Relaxed structures: C2/m CoGe(100) on Fm-3m Au(110)

2 cells of CoGe(100) on 3 of Au(110), with [001] along [1-1-2]; the film is strained by +3.6% and −3.9% in the plane and +0.6% along its normal. The learned potential PET-MAD placed the film on the substrate, for up to three pairs of terminations. DFT then relaxed up to 6 Å on each side of the interface, with the rest of the substrate held and the rest of the film rigid, and the same atoms of each slab alone.

The interface (24 Au, 24 Co and 24 Ge atoms), relaxed in r2SCAN+rVV10:
72
Lattice="2.9074 4.1116 0 -5.8147 4.1116 0 0 0 40.96" pbc="T T F"
Au -1.448 2.052 6.719
Au -4.355 6.164 6.719
Au -1.448 6.164 6.719
Au -5.81 4.108 7.978
Au -2.903 4.108 7.978
Au 0.004 4.108 7.978
Au -1.45 2.054 9.562
Au -4.357 6.166 9.562
Au -1.45 6.166 9.562
Au -5.813 4.112 10.976
Au -2.906 4.112 10.976
Au 0.001 4.112 10.976
Au 1.434 2.079 12.43
Au -1.444 6.165 12.395
Au -1.436 2.036 12.483
Au -2.896 4.115 13.793
Au 0.03 4.109 13.97
Au 2.896 4.11 13.952
Au -1.389 6.172 15.214
Au 1.38 2.036 15.306
Au -1.353 2.037 15.481
Au -2.88 4.149 16.549
Au -0.036 4.406 17.071
Au -2.934 7.022 17.326
Ge -0.626 0.982 18.529
Ge -3.503 2.956 18.666
Co 0.779 2.822 18.902
Co -2.081 4.95 18.878
Co 0.256 5.189 19.784
Co -2.669 7.251 19.873
Ge -1.184 3.149 20.093
Ge -4.106 5.181 20.097
Ge 1.727 4.215 21.317
Ge -1.274 6.109 21.332
Co -1.999 2.121 22.129
Co -4.805 4.101 22.146
Co -0.425 4.113 22.154
Co -3.45 6.253 22.16
Ge 0.188 2.02 22.938
Ge -2.626 4.211 22.942
Ge 0.234 5.169 24.231
Ge -2.673 7.225 24.231
Co -1.219 3.115 24.415
Co -4.127 5.171 24.415
Co 1.137 3.357 25.614
Co -1.77 5.413 25.614
Ge -0.316 1.303 25.798
Ge -3.223 3.359 25.798
Ge -0.337 4.362 27.08
Ge -3.244 6.417 27.08
Co 0.398 2.317 27.882
Co -2.509 4.372 27.882
Co 1.853 4.372 27.88
Co -1.054 6.428 27.88
Ge -1.774 2.327 28.682
Ge -4.681 4.383 28.682
Ge 1.113 3.324 29.957
Ge -1.795 5.38 29.957
Co -0.344 1.266 30.147
Co -3.251 3.321 30.147
Co -0.897 3.564 31.298
Co -3.804 5.62 31.298
Ge 0.562 5.629 31.498
Ge -2.346 7.685 31.498
Ge 0.537 2.509 32.85
Ge -2.371 4.565 32.85
Co -0.16 4.608 33.498
Co -3.067 6.664 33.498
Co -1.64 2.516 33.577
Co -4.547 4.572 33.577
Ge 1.994 4.569 34.21
Ge -0.914 6.625 34.21

The strained slab of C2/m CoGe(100) alone (24 Co and 24 Ge atoms), relaxed in r2SCAN+rVV10:
48
Lattice="2.9074 4.1116 0 -5.8147 4.1116 0 0 0 28.8" pbc="T T F"
Ge -0.558 0.944 6.607
Ge -3.466 2.998 6.616
Co 0.847 2.931 6.943
Co -2.054 4.996 6.952
Co 0.281 5.203 7.811
Co -2.637 7.266 7.811
Ge -1.188 3.136 8.047
Ge -4.096 5.193 8.047
Ge 1.708 4.148 9.312
Ge -1.24 6.146 9.298
Co -1.967 2.081 10.117
Co -4.83 4.106 10.117
Co -0.464 4.115 10.116
Co -3.414 6.201 10.116
Ge 0.225 2.051 10.924
Ge -2.645 4.16 10.929
Ge 0.235 5.148 12.21
Ge -2.672 7.204 12.21
Co -1.218 3.094 12.393
Co -4.126 5.15 12.393
Co 1.138 3.337 13.593
Co -1.77 5.392 13.593
Ge -0.315 1.282 13.777
Ge -3.222 3.338 13.777
Ge -0.336 4.341 15.058
Ge -3.243 6.396 15.058
Co 0.399 2.296 15.861
Co -2.508 4.352 15.861
Co 1.854 4.351 15.858
Co -1.053 6.407 15.858
Ge -1.773 2.307 16.66
Ge -4.68 4.362 16.66
Ge 1.113 3.303 17.936
Ge -1.794 5.359 17.936
Co -0.343 1.245 18.126
Co -3.251 3.301 18.126
Co -0.896 3.543 19.277
Co -3.804 5.599 19.277
Ge 0.562 5.608 19.477
Ge -2.345 7.664 19.477
Ge 0.537 2.488 20.828
Ge -2.37 4.544 20.828
Co -0.159 4.588 21.477
Co -3.066 6.643 21.477
Co -1.639 2.495 21.555
Co -4.547 4.551 21.555
Ge 1.994 4.548 22.188
Ge -0.913 6.604 22.188

The interface (24 Au, 24 Co and 24 Ge atoms), relaxed in r2SCAN+rVV10:
72
Lattice="2.9074 4.1116 0 -5.8147 4.1116 0 0 0 40.96" pbc="T T F"
Au -1.448 2.052 6.768
Au -4.355 6.164 6.768
Au -1.448 6.164 6.768
Au -5.81 4.108 8.027
Au -2.903 4.108 8.027
Au 0.004 4.108 8.027
Au -1.45 2.054 9.611
Au -4.357 6.166 9.611
Au -1.45 6.166 9.611
Au -5.813 4.112 11.025
Au -2.906 4.112 11.025
Au 0.001 4.112 11.025
Au -1.483 2.066 12.461
Au -4.358 6.157 12.477
Au -1.462 6.15 12.53
Au -0.035 4.086 13.919
Au 2.892 4.112 13.882
Au -2.93 4.115 14.008
Au -1.564 2.025 15.334
Au 1.448 2.053 15.389
Au -1.452 6.225 15.463
Au -0.076 0.102 16.693
Au -0.177 3.903 16.758
Au -2.883 4.601 17.282
Ge -1.42 6.761 18.11
Ge 1.427 4.862 18.649
Co -3.573 6.757 19.077
Co -0.842 4.796 19.162
Co -2.351 2.834 19.311
Co -4.943 4.659 19.253
Ge -0.023 2.693 19.7
Ge -2.83 4.933 20.364
Ge -2.954 7.846 21.232
Ge -0.021 5.782 21.284
Co 1.278 1.85 21.46
Co -1.276 3.659 21.498
Co -2.049 6.031 22.648
Co 0.944 4.069 22.711
Ge -0.556 1.946 22.922
Ge -3.464 4.013 22.88
Ge -0.563 5.032 24.163
Ge -3.47 7.088 24.163
Co -1.28 0.931 24.963
Co -4.187 2.987 24.963
Co 0.173 2.987 24.965
Co -2.735 5.043 24.965
Ge -2 2.998 25.765
Ge -4.907 5.054 25.765
Ge 0.888 3.999 27.047
Ge -2.02 6.055 27.047
Co -0.566 1.945 27.23
Co -3.473 4.001 27.23
Co -1.117 4.243 28.43
Co -4.024 6.299 28.43
Ge -2.57 2.189 28.614
Ge -5.477 4.244 28.614
Ge 0.321 3.195 29.899
Ge -2.587 5.251 29.899
Co -1.849 3.213 30.697
Co -4.756 5.269 30.697
Co -0.392 5.269 30.682
Co -3.3 7.325 30.682
Ge -1.113 1.169 31.487
Ge -4.02 3.225 31.487
Ge -1.144 4.209 32.768
Ge -4.051 6.265 32.768
Co -2.596 2.156 32.979
Co -5.504 4.212 32.979
Co -0.229 2.419 33.969
Co -3.136 4.475 33.969
Ge 1.171 4.4 34.214
Ge -1.736 6.455 34.214

The strained slab of C2/m CoGe(100) alone (24 Co and 24 Ge atoms), relaxed in r2SCAN+rVV10:
48
Lattice="2.9074 4.1116 0 -5.8147 4.1116 0 0 0 28.8" pbc="T T F"
Ge 1.542 4.94 6.532
Ge -1.599 6.665 6.546
Co -0.622 4.714 7.242
Co -3.764 6.936 7.242
Co -2.374 2.756 7.299
Co -5.027 4.632 7.299
Ge -0.121 2.588 7.888
Ge -2.845 4.903 8
Ge -0.04 5.769 9.329
Ge -2.963 7.837 9.329
Co -1.465 3.696 9.475
Co -4.443 5.802 9.475
Co 0.871 3.991 10.717
Co -2.058 6.016 10.676
Ge -0.584 1.933 10.879
Ge -3.491 3.99 10.858
Ge -0.604 4.989 12.163
Ge -3.511 7.045 12.163
Co 0.131 2.944 12.965
Co -2.776 5 12.965
Co 1.586 4.999 12.963
Co -1.321 7.055 12.963
Ge -2.041 2.955 13.765
Ge -4.948 5.011 13.765
Ge 0.846 3.956 15.046
Ge -2.061 6.012 15.046
Co -0.607 1.902 15.23
Co -3.515 3.958 15.23
Co -1.159 4.2 16.429
Co -4.066 6.256 16.429
Ge -2.611 2.146 16.613
Ge -5.519 4.202 16.613
Ge 0.279 3.152 17.899
Ge -2.628 5.208 17.899
Co -1.89 3.17 18.697
Co -4.798 5.226 18.697
Co -0.434 5.226 18.681
Co -3.341 7.282 18.681
Ge -1.155 1.126 19.487
Ge -4.062 3.182 19.487
Ge -1.185 4.167 20.768
Ge -4.092 6.222 20.768
Co -2.638 2.113 20.979
Co -5.545 4.169 20.979
Co -0.27 2.376 21.968
Co -3.178 4.432 21.968
Ge 1.129 4.357 22.213
Ge -1.778 6.412 22.213
